Relaxed surfaces of Nb3C16Zr14O2 (P-3m1)

Miller indices refer to the conventional cell with roughly a = 3.3 Å, c = 46.6 Å. A slab's termination, or an adsorbate's site, needn't be the most stable one. Unless it was free, the lattice is the bulk crystal's, which may come from another functional.

A (0001) slab (16 C, 3 Nb, 2 O and 14 Zr atoms), relaxed in r2SCAN:
35
Lattice="3.3049 0 0 -1.6524 2.8621 0 0 0 59.9211" pbc="T T F"
O 0 1.908 7.458
Zr 1.652 0.954 8.368
C 0 0 9.77
Zr 0 1.908 11.139
C 1.652 0.954 12.505
Zr 0 0 13.873
C 0 1.908 15.246
Zr 1.652 0.954 16.599
C 0 0 17.984
Zr 0 1.908 19.326
C 1.652 0.954 20.718
Nb 0 0 21.974
C 0 1.908 23.223
Zr 1.652 0.954 24.607
C 0 0 25.967
Zr 0 1.908 27.32
C 1.652 0.954 28.708
Nb 0 0 29.961
C 0 1.908 31.213
Zr 1.652 0.954 32.601
C 0 0 33.954
Zr 0 1.908 35.314
C 1.652 0.954 36.698
Nb 0 0 37.947
C 0 1.908 39.203
Zr 1.652 0.954 40.595
C 0 0 41.937
Zr 0 1.908 43.322
C 1.652 0.954 44.675
Zr 0 0 46.048
C 0 1.908 47.416
Zr 1.652 0.954 48.782
C 0 0 50.151
Zr 0 1.908 51.553
O 1.652 0.954 52.463
